Relaxed structures: R-3 NaBiO3(0001) on P63/mmc MoS2(0001)

1 cell of NaBiO3(0001) on 3 of MoS2(0001), with [1-210] along [1-100]; the film is strained by −1.4% and −1.4% in the plane and +1.1% along its normal. The learned potential PET-MAD placed the film on the substrate, for up to three pairs of terminations. DFT then relaxed up to 6 Å on each side of the interface, with the rest of the substrate held and the rest of the film rigid, and the same atoms of each slab alone.

The interface (8 Bi, 12 Mo, 8 Na, 24 O and 24 S atoms), relaxed in r2SCAN+rVV10:
76
Lattice="0 5.4989 0 -4.7622 -2.7494 0 0 0 57.6" pbc="T T F"
S -3.176 -1.832 6.891
S -1.589 0.918 6.891
S -0.001 3.667 6.891
Mo -1.59 -0.916 8.446
Mo -3.177 1.833 8.446
Mo -0.002 1.833 8.446
S -3.177 -1.831 10.002
S -1.589 0.918 10.002
S -0.002 3.668 10.002
S -1.587 -0.916 13.052
S -3.175 1.833 13.052
S 0 1.833 13.052
Mo -3.175 -1.833 14.607
Mo -1.587 0.916 14.607
Mo 0 3.666 14.607
S -1.587 -0.916 16.163
S -3.175 1.833 16.163
S 0 1.833 16.163
S -3.175 -1.833 19.253
S -1.587 0.916 19.253
S 0 3.666 19.253
Mo -1.587 -0.916 20.808
Mo -3.175 1.833 20.808
Mo 0 1.833 20.808
S -3.175 -1.833 22.364
S -1.587 0.916 22.364
S 0 3.666 22.364
S -4.753 -0.929 25.427
S -3.166 1.821 25.428
S -1.578 4.571 25.428
Mo -4.753 0.904 26.983
Mo -1.578 0.904 26.983
Mo -3.166 3.654 26.983
S -4.753 -0.927 28.538
S -3.162 1.819 28.537
S -1.581 4.569 28.539
Na -4.722 2.696 30.936
O -4.678 0.605 31.636
O -1.791 0.954 31.633
O -2.933 3.776 31.636
Bi -1.546 2.694 32.738
Bi -3.132 -0.055 32.923
O -2.914 1.713 34.028
O -0.01 1.998 34.027
O -1.708 4.372 34.027
Na -4.715 2.694 35.1
Na -1.529 2.694 35.919
O -3.356 -1.859 36.954
O -1.434 0.64 36.955
O -4.56 1.055 36.954
Bi -3.117 -0.055 37.967
Bi -4.704 2.695 38.331
O -4.466 -0.998 39.343
O -1.625 -0.752 39.342
O -3.26 1.586 39.343
Na -1.53 2.694 40.376
Na -3.116 -0.054 41.186
O -1.385 1.055 42.22
O -3.021 3.39 42.22
O -0.181 3.64 42.219
Bi -4.704 2.694 43.232
Bi -1.529 2.695 43.596
O -0.085 1.586 44.608
O -3.213 1.997 44.607
O -1.291 4.5 44.608
Na -3.117 -0.055 45.642
Na -4.7 2.697 46.46
O -4.648 0.634 47.517
O -1.752 0.928 47.517
O -2.945 3.773 47.517
Bi -1.528 2.695 48.63
Bi -3.116 -0.054 48.805
O -4.742 -0.733 49.908
O -2.889 1.694 49.908
O -1.713 4.375 49.908
Na -4.702 2.697 50.709

The strained slab of R-3 NaBiO3(0001) alone (8 Bi, 8 Na and 24 O atoms), relaxed in r2SCAN+rVV10:
40
Lattice="0 5.4989 0 -4.7622 -2.7494 0 0 0 33.6" pbc="T T F"
Na -4.691 2.694 6.88
O -4.65 0.62 7.667
O -1.745 0.947 7.666
O -2.915 3.766 7.668
Bi -1.516 2.694 8.769
Bi -3.103 -0.055 8.945
O -4.741 -0.744 10.056
O -2.88 1.707 10.057
O -1.687 4.369 10.056
Na -4.69 2.694 11.116
Na -1.513 2.693 11.941
O -3.338 -1.861 12.97
O -1.416 0.639 12.972
O -4.542 1.053 12.971
Bi -3.099 -0.057 13.984
Bi -4.686 2.693 14.347
O -4.448 -1 15.359
O -1.608 -0.753 15.358
O -3.242 1.584 15.359
Na -1.512 2.692 16.393
Na -3.098 -0.056 17.202
O -1.367 1.053 18.236
O -3.003 3.388 18.237
O -0.164 3.638 18.235
Bi -4.686 2.693 19.249
Bi -1.512 2.693 19.612
O -0.067 1.584 20.624
O -3.195 1.996 20.623
O -1.273 4.499 20.625
Na -3.1 -0.057 21.658
Na -4.683 2.696 22.477
O -4.63 0.632 23.534
O -1.734 0.927 23.534
O -2.927 3.772 23.533
Bi -1.511 2.693 24.646
Bi -3.098 -0.056 24.822
O -4.724 -0.734 25.924
O -2.872 1.692 25.924
O -1.695 4.374 25.924
Na -4.685 2.696 26.725
